Relaxed structures from a DFT study of a free-standing (01-11) film of 6 cation layers cut from hexagonal (P-3m1) La2O3; indexed on a 3.9 × 3.9 × 6.1 Å cell, 2×1 cell, with 5 HF taken up on each face per 55 Å² cell

They can include metastable forms, forms that only their symmetry keeps from distorting, and reference structures, such as a clean host or a free molecule. Many lattices were held, and may come from another functional. Learned potentials proposed many of the starting structures, and made any amorphous part.

A film (10 F, 10 H, 24 La and 36 O atoms), relaxed in r2SCAN+rVV10:
80
Lattice="7.8549 0 0 1.9637 6.9654 0 0 0 34.7" pbc="T T F"
H 7.839 2.782 6.989
H 1.542 0.017 7.458
H 5.974 0.843 7.65
O 7.334 2.868 7.804
F 1.941 5.012 7.795
H 5.241 3.032 7.976
O 4.332 2.939 8.302
O 1.62 0.231 8.392
O 5.866 0.375 8.487
F 5.61 5.572 8.567
La 7.831 4.891 9.067
La 3.684 1.048 9.517
La 3.494 4.811 9.519
La 7.838 1.335 9.697
O 1.881 2.941 10.053
F 6.32 3.32 10.317
O 9.461 5.938 10.632
O 6.84 6.236 10.897
F 4.098 6.798 11.024
H 7.809 6.293 11.073
O 3.96 1.779 11.833
O 7.826 1.692 12.014
La 2.003 2.849 12.53
La 5.831 2.804 12.682
O 3.949 4.671 13.017
La 2.057 6.549 12.989
La 5.803 6.56 13.05
F 7.853 4.643 13.097
O 5.865 0.61 13.766
O 1.98 0.748 13.773
O 5.917 3.313 14.947
O 1.935 3.353 14.909
La 3.912 4.472 15.602
La 7.867 4.479 15.655
O 1.981 6.33 15.833
O 5.87 6.325 15.806
La 1.969 1.212 16.082
La 5.885 1.171 16.081
O 3.928 2.32 16.775
O 7.854 2.321 16.794
O 3.924 5.02 17.926
O 7.857 5.019 17.907
La 5.886 6.128 18.617
La 1.968 6.169 18.622
O 1.983 1.015 18.901
O 5.873 1.009 18.86
La 7.842 2.86 19.045
La 3.941 2.868 19.099
O 1.937 4.027 19.756
O 5.919 3.986 19.791
O 5.875 6.592 20.928
O 1.986 6.73 20.936
La 2.05 0.779 21.648
F 7.855 2.697 21.603
La 5.796 0.791 21.715
O 3.907 2.668 21.684
La 2.021 4.535 22.02
La 5.85 4.49 22.17
O 7.882 5.647 22.689
O 3.893 5.562 22.866
H 7.901 1.047 23.626
F 3.756 0.541 23.677
O 1.016 1.106 23.803
O 6.247 1.401 24.07
F 1.536 4.022 24.386
O 5.971 4.398 24.647
La 7.869 6.005 25.006
La 4.359 2.529 25.184
La 4.169 6.292 25.183
La 7.877 2.449 25.633
F 2.243 1.769 26.135
O 0.024 0 26.213
O 4.268 0.143 26.309
O 3.523 4.402 26.401
H 2.613 4.309 26.726
F 5.912 2.327 26.906
O 8.371 4.472 26.898
H 1.881 6.498 27.051
H 4.344 0.356 27.244
H 7.864 4.558 27.711

A film (10 F, 10 H, 24 La and 36 O atoms), relaxed in r2SCAN+rVV10:
80
Lattice="7.8549 0 0 1.9637 6.9654 0 0 0 34.2" pbc="T T F"
H 1.652 5.447 6.98
H 6.18 4.366 7.089
H 7.334 6.84 7.373
H 1.149 3.11 7.703
F 3.738 2.917 7.808
O 5.992 4.909 7.861
O 1.805 5.546 7.924
O 8.116 3.024 8.072
O 5.593 0.254 8.229
F 1.951 0.36 8.425
H 5.892 3.293 8.86
La 3.857 4.928 9.099
La 7.651 1.026 9.231
La 3.863 1.244 9.485
La 7.803 4.963 9.551
O 5.849 2.908 9.761
F 2.214 3.124 10.006
O 2.184 5.887 10.484
O 5.56 5.933 10.462
F 5.837 0.252 10.83
O 7.942 1.718 11.534
O 3.886 1.788 11.781
La 5.966 2.79 12.337
La 1.904 2.831 12.431
O 7.816 4.651 12.572
La 1.922 6.543 12.65
La 5.955 6.557 12.716
F 3.926 4.669 12.822
O 1.933 0.62 13.512
O 5.943 0.691 13.557
O 5.873 3.385 14.611
O 1.973 3.393 14.682
La 7.843 4.532 15.346
La 3.93 4.515 15.44
O 5.889 6.324 15.658
La 1.965 1.212 15.846
La 5.888 1.232 15.846
O 1.982 6.318 15.759
O 3.941 2.369 16.534
O 7.84 2.385 16.471
O 3.945 4.958 17.73
O 7.844 4.974 17.667
O 1.948 1.024 18.442
La 1.965 6.13 18.354
La 5.896 6.11 18.354
O 5.895 1.019 18.542
La 7.854 2.827 18.76
La 3.942 2.81 18.855
O 1.956 3.95 19.519
O 5.912 3.957 19.589
O 5.841 6.651 20.644
O 1.996 6.723 20.689
F 7.858 2.673 21.378
La 2.007 0.8 21.55
La 5.829 0.785 21.485
O 3.969 2.691 21.629
La 2.025 4.511 21.77
La 5.818 4.553 21.864
O 7.898 5.554 22.421
O 3.842 5.625 22.666
F 3.983 0.125 23.371
O 6.223 1.41 23.738
O 1.745 1.457 23.716
F 1.717 4.22 24.196
O 5.934 4.434 24.439
La 3.981 2.379 24.65
La 7.921 6.099 24.715
La 4.132 6.316 24.969
La 7.927 2.414 25.101
H 5.892 4.052 25.342
F 0.015 0.017 25.775
O 4.225 0.121 25.973
O 3.671 4.318 26.131
O 2.123 1.797 26.276
O 5.791 2.429 26.34
F 8.042 4.425 26.392
H 2.784 4.232 26.502
H 4.45 0.501 26.828
H 5.605 2.972 27.112
H 2.276 1.894 27.22

A film (10 F, 10 H, 24 La and 36 O atoms), relaxed in r2SCAN+rVV10:
80
Lattice="7.8549 0 0 1.9637 6.9654 0 0 0 34.9" pbc="T T F"
H 7.505 2.619 7.021
H 2.232 4.226 7.301
H 3.395 6.801 7.668
O 7.322 2.894 7.922
O 2.051 4.988 7.862
H 5.235 2.97 8.093
O 4.314 2.93 8.408
O 1.63 0.221 8.529
F 5.87 0.349 8.682
F 5.655 5.598 8.656
La 7.875 4.87 9.165
La 3.683 1.029 9.609
La 3.564 4.802 9.706
La 7.828 1.334 9.77
O 1.866 2.901 10.159
F 6.304 3.329 10.418
O 9.485 5.917 10.716
O 6.824 6.195 11.018
H 7.788 6.269 11.193
F 4.109 6.82 11.16
O 3.971 1.775 11.923
O 7.815 1.677 12.091
La 1.997 2.827 12.621
La 5.835 2.8 12.779
O 3.941 4.664 13.09
La 2.057 6.539 13.073
F 7.868 4.631 13.198
La 5.806 6.557 13.163
O 5.872 0.604 13.867
O 1.97 0.739 13.875
O 1.937 3.348 15.006
O 5.914 3.316 15.044
La 3.908 4.468 15.7
La 7.871 4.477 15.755
O 5.869 6.326 15.899
O 1.979 6.321 15.951
La 1.966 1.209 16.184
La 5.885 1.171 16.181
O 3.926 2.319 16.875
O 7.853 2.321 16.891
O 3.926 5.013 18.024
O 7.853 5.013 18.008
La 5.885 6.124 18.716
La 1.967 6.162 18.719
O 1.981 1.006 19
O 5.872 1.012 18.95
La 7.835 2.856 19.145
La 3.944 2.865 19.2
O 1.937 4.017 19.856
O 5.914 3.986 19.894
O 5.88 6.594 21.025
O 1.979 6.728 21.033
La 2.045 0.776 21.738
F 7.838 2.702 21.701
La 5.794 0.794 21.826
O 3.91 2.67 21.808
La 2.016 4.533 22.121
La 5.854 4.505 22.279
O 7.89 5.656 22.809
O 3.881 5.558 22.977
F 3.74 0.515 23.74
H 7.916 1.063 23.708
O 1.026 1.137 23.882
O 6.22 1.415 24.184
F 1.548 4.003 24.481
O 5.985 4.432 24.742
La 7.878 5.999 25.13
La 4.287 2.531 25.195
La 4.168 6.304 25.292
La 7.831 2.463 25.735
F 0.017 0.019 26.219
F 2.196 1.735 26.245
O 4.257 0.146 26.371
O 3.537 4.404 26.493
H 2.616 4.363 26.807
O 5.8 2.344 27.038
O 8.385 4.438 26.978
H 4.456 0.531 27.232
H 5.619 3.106 27.601
H 8.202 4.714 27.879

A film (10 F, 10 H, 24 La and 36 O atoms), relaxed in r2SCAN+rVV10:
80
Lattice="7.8549 0 0 1.9637 6.9654 0 0 0 34.1" pbc="T T F"
H 2.276 4.544 7.014
H 5.599 4.397 7.163
H 1.99 0.001 7.301
H 5.902 0.466 7.255
F 7.819 2.881 7.745
O 2.105 5.046 7.817
O 5.728 5.145 7.758
F 3.972 3.028 7.92
O 1.961 0.279 8.223
O 5.885 0.333 8.209
H 2.04 3.249 8.831
La 7.812 4.921 9.005
La 3.896 1.187 9.332
La 7.882 1.183 9.363
La 3.974 4.999 9.412
O 1.972 2.957 9.76
F 5.894 2.949 9.88
O 6.153 5.926 10.384
O 9.478 5.996 10.393
F 1.951 0.234 10.789
O 3.994 1.723 11.611
O 7.809 1.812 11.65
La 2.02 2.817 12.304
La 5.851 2.834 12.387
O 3.922 4.677 12.557
La 5.821 6.532 12.629
La 2.034 6.571 12.617
F 7.851 4.661 12.753
O 5.883 0.607 13.462
O 1.986 0.71 13.506
O 1.948 3.402 14.572
O 5.903 3.388 14.627
La 3.915 4.53 15.32
La 7.863 4.537 15.371
O 1.97 6.324 15.675
O 5.889 6.321 15.657
La 1.97 1.239 15.808
La 5.884 1.213 15.786
O 3.928 2.382 16.448
O 7.853 2.379 16.449
O 3.927 4.967 17.651
O 7.857 4.969 17.65
La 1.971 6.135 18.313
La 5.885 6.11 18.292
O 1.966 1.027 18.443
O 5.886 1.024 18.425
La 7.847 2.812 18.728
La 3.94 2.819 18.78
O 5.907 3.946 19.527
O 1.952 3.96 19.472
O 5.869 6.638 20.593
O 1.972 6.741 20.637
F 7.859 2.688 21.345
La 2.034 0.817 21.469
La 5.821 0.777 21.482
O 3.934 2.672 21.541
La 2.005 4.514 21.712
La 5.835 4.531 21.795
O 7.901 5.537 22.449
O 3.862 5.626 22.488
F 3.94 0.149 23.312
O 1.703 1.423 23.715
O 6.232 1.353 23.706
F 1.961 4.4 24.219
O 5.883 4.391 24.339
La 3.881 2.349 24.688
La 7.828 6.165 24.736
La 3.959 6.161 24.766
La 7.898 2.428 25.094
H 5.816 4.1 25.268
O 3.93 0.103 25.877
O 7.861 0.05 25.89
F 3.883 4.321 26.179
O 2.127 2.204 26.342
O 5.751 2.301 26.283
F 7.891 4.467 26.354
H 3.903 0.38 26.799
H 1.954 6.883 26.844
H 2.256 2.952 26.936
H 5.58 2.803 27.086
